Relaxed structures: Bi2SbSe3

One point defect at a time was put into Bi2SbSe3: Sb vacancy; Bi vacancy (site 1 of 2); Bi interstitial. The perfect cell has 36 atoms. Its lattice was held, and the atoms relaxed.

Bi2SbSe3 (P-3m1), relaxed in r2SCAN+D3(BJ):
{"group": "P-3m1", "cell": {"a": 4.173, "c": 23.389}, "sites": [["Bi", "2c", 0, 0, 0.1241], ["Bi", "2d", "1/3", "2/3", 0.2872], ["Sb", "2d", "1/3", "2/3", 0.5335], ["Se", "2c", 0, 0, 0.3534], ["Se", "2d", "1/3", "2/3", 0.0589], ["Se", "2d", "1/3", "2/3", 0.7937]]}

Bi2SbSe3 (P-3m1), relaxed in rVV10:
{"group": "P-3m1", "cell": {"a": 4.271, "c": 23.143}, "sites": [["Bi", "2c", 0, 0, 0.1219], ["Bi", "2d", "1/3", "2/3", 0.7113], ["Sb", "2d", "1/3", "2/3", 0.4656], ["Se", "2c", 0, 0, 0.3568], ["Se", "2d", "1/3", "2/3", 0.206], ["Se", "2d", "1/3", "2/3", 0.9451]]}

Bi2SbSe3 (P-3m1), relaxed in r2SCAN+D4:
{"group": "P-3m1", "cell": {"a": 4.177, "c": 23.586}, "sites": [["Bi", "2c", 0, 0, 0.1244], ["Bi", "2d", "1/3", "2/3", 0.2865], ["Sb", "2d", "1/3", "2/3", 0.5332], ["Se", "2c", 0, 0, 0.3521], ["Se", "2d", "1/3", "2/3", 0.0597], ["Se", "2d", "1/3", "2/3", 0.794]]}

A neutral Sb vacancy in Bi2SbSe3 (P-3m1), 36-atom cell, relaxed in r2SCAN+D3(BJ):
{"group": "P31m", "cell": {"a": 7.228, "c": 23.389}, "sites": [["Bi", "1a", 0, 0, 0.2906], ["Bi", "2b", "1/3", "2/3", 0.29], ["Bi", "3c", 0, 0.3333, 0.7095], ["Bi", "3c", 0, 0.6661, 0.8734], ["Bi", "3c", 0, 0.6669, 0.1264], ["Sb", "2b", "1/3", "2/3", 0.5259], ["Sb", "3c", 0, 0.2912, 0.4709], ["Se", "1a", 0, 0, 0.0611], ["Se", "1a", 0, 0, 0.7906], ["Se", "2b", "1/3", "2/3", 0.0612], ["Se", "2b", "1/3", "2/3", 0.7914], ["Se", "3c", 0, 0.3329, 0.2089], ["Se", "3c", 0, 0.3334, 0.9391], ["Se", "3c", 0, 0.6655, 0.3572], ["Se", "3c", 0, 0.6688, 0.6434]]}

A neutral Sb vacancy in Bi2SbSe3 (P-3m1), 36-atom cell, relaxed in rVV10:
{"group": "P31m", "cell": {"a": 7.398, "c": 23.143}, "sites": [["Bi", "1a", 0, 0, 0.7086], ["Bi", "2b", "1/3", "2/3", 0.7088], ["Bi", "3c", 0, 0.3329, 0.8765], ["Bi", "3c", 0, 0.3342, 0.1238], ["Bi", "3c", 0, 0.6666, 0.2917], ["Sb", "2b", "1/3", "2/3", 0.4719], ["Sb", "3c", 0, 0.7051, 0.5298], ["Se", "1a", 0, 0, 0.2087], ["Se", "1a", 0, 0, 0.9436], ["Se", "2b", "1/3", "2/3", 0.2078], ["Se", "2b", "1/3", "2/3", 0.9437], ["Se", "3c", 0, 0.3312, 0.3599], ["Se", "3c", 0, 0.3339, 0.6399], ["Se", "3c", 0, 0.6668, 0.0562], ["Se", "3c", 0, 0.6674, 0.7919]]}

A neutral Sb vacancy in Bi2SbSe3 (P-3m1), 36-atom cell, relaxed in r2SCAN+D4:
{"group": "P31m", "cell": {"a": 7.235, "c": 23.586}, "sites": [["Bi", "1a", 0, 0, 0.2899], ["Bi", "2b", "1/3", "2/3", 0.2893], ["Bi", "3c", 0, 0.3329, 0.7104], ["Bi", "3c", 0, 0.6659, 0.8733], ["Bi", "3c", 0, 0.6669, 0.1268], ["Sb", "2b", "1/3", "2/3", 0.5261], ["Sb", "3c", 0, 0.2973, 0.4704], ["Se", "1a", 0, 0, 0.062], ["Se", "1a", 0, 0, 0.7907], ["Se", "2b", "1/3", "2/3", 0.062], ["Se", "2b", "1/3", "2/3", 0.7915], ["Se", "3c", 0, 0.3325, 0.2088], ["Se", "3c", 0, 0.3332, 0.9382], ["Se", "3c", 0, 0.6656, 0.3556], ["Se", "3c", 0, 0.6682, 0.645]]}

A neutral Bi vacancy (site 1 of 2) in Bi2SbSe3 (P-3m1), 36-atom cell, relaxed in r2SCAN+D3(BJ):
{"group": "P31m", "cell": {"a": 7.228, "c": 23.389}, "sites": [["Bi", "1a", 0, 0, 0.8774], ["Bi", "2b", "1/3", "2/3", 0.1171], ["Bi", "2b", "1/3", "2/3", 0.8782], ["Bi", "3c", 0, 0.3362, 0.2883], ["Bi", "3c", 0, 0.6668, 0.7123], ["Sb", "3c", 0, 0.3335, 0.524], ["Sb", "3c", 0, 0.6683, 0.457], ["Se", "1a", 0, 0, 0.364], ["Se", "1a", 0, 0, 0.6448], ["Se", "2b", "1/3", "2/3", 0.3631], ["Se", "2b", "1/3", "2/3", 0.645], ["Se", "3c", 0, 0.3348, 0.7924], ["Se", "3c", 0, 0.3465, 0.0599], ["Se", "3c", 0, 0.6662, 0.2181], ["Se", "3c", 0, 0.6686, 0.9432]]}

A neutral Bi vacancy (site 1 of 2) in Bi2SbSe3 (P-3m1), 36-atom cell, relaxed in rVV10:
{"group": "P31m", "cell": {"a": 7.398, "c": 23.143}, "sites": [["Bi", "1a", 0, 0, 0.1179], ["Bi", "2b", "1/3", "2/3", 0.1185], ["Bi", "2b", "1/3", "2/3", 0.8854], ["Bi", "3c", 0, 0.3332, 0.2878], ["Bi", "3c", 0, 0.6634, 0.7142], ["Sb", "3c", 0, 0.3316, 0.5401], ["Sb", "3c", 0, 0.6665, 0.4713], ["Se", "1a", 0, 0, 0.3579], ["Se", "1a", 0, 0, 0.6374], ["Se", "2b", "1/3", "2/3", 0.3577], ["Se", "2b", "1/3", "2/3", 0.6384], ["Se", "3c", 0, 0.3331, 0.0512], ["Se", "3c", 0, 0.3346, 0.7873], ["Se", "3c", 0, 0.6602, 0.9446], ["Se", "3c", 0, 0.6655, 0.2065]]}

A neutral Bi vacancy (site 1 of 2) in Bi2SbSe3 (P-3m1), 36-atom cell, relaxed in r2SCAN+D4:
{"group": "P31m", "cell": {"a": 7.235, "c": 23.586}, "sites": [["Bi", "1a", 0, 0, 0.8765], ["Bi", "2b", "1/3", "2/3", 0.1176], ["Bi", "2b", "1/3", "2/3", 0.8773], ["Bi", "3c", 0, 0.3361, 0.2888], ["Bi", "3c", 0, 0.6667, 0.7125], ["Sb", "3c", 0, 0.3336, 0.523], ["Sb", "3c", 0, 0.6683, 0.4565], ["Se", "1a", 0, 0, 0.3642], ["Se", "1a", 0, 0, 0.6457], ["Se", "2b", "1/3", "2/3", 0.3632], ["Se", "2b", "1/3", "2/3", 0.6459], ["Se", "3c", 0, 0.3347, 0.7923], ["Se", "3c", 0, 0.3496, 0.0605], ["Se", "3c", 0, 0.6659, 0.2193], ["Se", "3c", 0, 0.6685, 0.9417]]}

A neutral Bi interstitial in Bi2SbSe3 (P-3m1), 36-atom cell, relaxed in r2SCAN+D3(BJ) (doubtful: the result may have an error that comes from the set-up or the analysis):
37
Lattice="6.2597 3.614 0 6.2597 -3.614 0 0 0 -23.3894" pbc="T T T"
Bi 7.697 -0.375 -22.776
Se 5.446 -1.674 -22.116
Se 2.16 -1.068 -21.629
Se 4.328 2.405 -21.629
Bi 6.367 -3.543 -20.156
Bi 4.289 0.057 -20.156
Bi 8.529 0.106 -19.936
Se 2.266 1.29 -18.239
Se 6.423 1.317 -18.239
Se 4.432 -2.26 -18.133
Bi 2.24 -1.131 -16.344
Bi 6.392 -1.128 -16.322
Bi 10.573 -1.108 -16.344
Se 0.168 0.081 -14.802
Se 4.327 0.105 -14.802
Se 8.537 0.11 -14.806
Sb 4.254 -2.363 -12.397
Sb 8.42 -2.364 -12.396
Sb 6.336 1.246 -12.396
Sb 2.161 -1.162 -10.846
Sb 6.331 -1.164 -10.84
Sb 4.247 2.452 -10.846
Se 4.121 -0.025 -8.43
Se 8.307 -0.023 -8.433
Se 6.212 3.582 -8.43
Bi 8.289 -2.437 -6.907
Bi 6.207 1.168 -6.907
Bi 10.376 1.172 -6.906
Se 6.18 -1.25 -5.017
Se 4.099 2.366 -5.016
Se 8.272 2.367 -5.016
Bi 8.255 -0.053 -3.212
Bi 4.068 -0.079 -3.145
Bi 12.398 -0.052 -3.145
Se 2.003 1.136 -1.602
Se 10.308 1.132 -1.636
Se 6.159 1.167 -1.602

A neutral Bi interstitial in Bi2SbSe3 (P-3m1), 36-atom cell, relaxed in rVV10 (doubtful: the result may have an error that comes from the set-up or the analysis):
37
Lattice="6.4065 3.6988 0 6.4065 -3.6988 0 0 0 -23.1425" pbc="T T T"
Bi 8.009 -0.308 -22.623
Se 5.69 -1.646 -21.931
Se 2.237 -1.074 -21.492
Se 4.459 2.474 -21.492
Bi 0.133 0.071 -19.981
Bi 4.399 0.08 -19.981
Bi 8.771 0.132 -19.704
Se 2.284 1.319 -18.077
Se 6.556 1.318 -18.077
Se 4.55 -2.305 -17.957
Bi 2.284 -1.161 -16.154
Bi 10.814 -1.14 -16.154
Bi 6.536 -1.158 -16.125
Se 0.154 0.065 -14.596
Se 4.405 0.101 -14.596
Se 8.734 0.111 -14.602
Sb 4.338 -2.427 -12.287
Sb 8.595 -2.43 -12.284
Sb 6.464 1.261 -12.284
Sb 2.193 -1.199 -10.714
Sb 6.459 -1.203 -10.7
Sb 4.329 2.499 -10.714
Se 4.212 -0.033 -8.392
Se 8.492 -0.029 -8.39
Se 6.348 3.664 -8.392
Bi 8.481 -2.497 -6.847
Bi 6.349 1.195 -6.847
Bi 10.616 1.197 -6.847
Se 6.317 -1.285 -4.951
Se 4.18 2.411 -4.94
Se 8.449 2.414 -4.94
Bi 8.443 -0.057 -3.159
Bi 4.158 -0.1 -3.056
Bi 12.67 -0.048 -3.056
Se 2.041 1.126 -1.514
Se 6.266 1.205 -1.514
Se 10.541 1.154 -1.523

A neutral Bi interstitial in Bi2SbSe3 (P-3m1), 36-atom cell, relaxed in r2SCAN+D4 (doubtful: the result may have an error that comes from the set-up or the analysis):
37
Lattice="6.2657 3.6175 0 6.2657 -3.6175 0 0 0 -23.586" pbc="T T T"
Bi 7.682 -0.388 -22.955
Se 5.437 -1.684 -22.285
Se 2.155 -1.072 -21.791
Se 4.326 2.402 -21.791
Bi 6.365 -3.551 -20.316
Bi 4.284 0.052 -20.316
Bi 8.531 0.102 -20.115
Se 2.27 1.293 -18.396
Se 6.432 1.319 -18.396
Se 4.431 -2.265 -18.289
Bi 2.242 -1.133 -16.494
Bi 6.396 -1.131 -16.472
Bi 10.583 -1.109 -16.494
Se 0.169 0.083 -14.95
Se 4.333 0.105 -14.95
Se 8.545 0.11 -14.954
Sb 4.259 -2.364 -12.496
Sb 8.431 -2.365 -12.495
Sb 6.345 1.249 -12.495
Sb 2.166 -1.161 -10.942
Sb 6.34 -1.163 -10.938
Sb 4.254 2.456 -10.942
Se 4.127 -0.024 -8.477
Se 8.316 -0.022 -8.481
Se 6.22 3.586 -8.477
Bi 8.298 -2.439 -6.953
Bi 6.214 1.171 -6.953
Bi 10.387 1.174 -6.952
Se 6.19 -1.25 -5.056
Se 4.108 2.371 -5.056
Se 8.284 2.372 -5.056
Bi 4.076 -0.075 -3.179
Bi 8.268 -0.05 -3.241
Bi 12.416 -0.05 -3.179
Se 10.325 1.138 -1.668
Se 2.009 1.146 -1.634
Se 6.174 1.166 -1.634
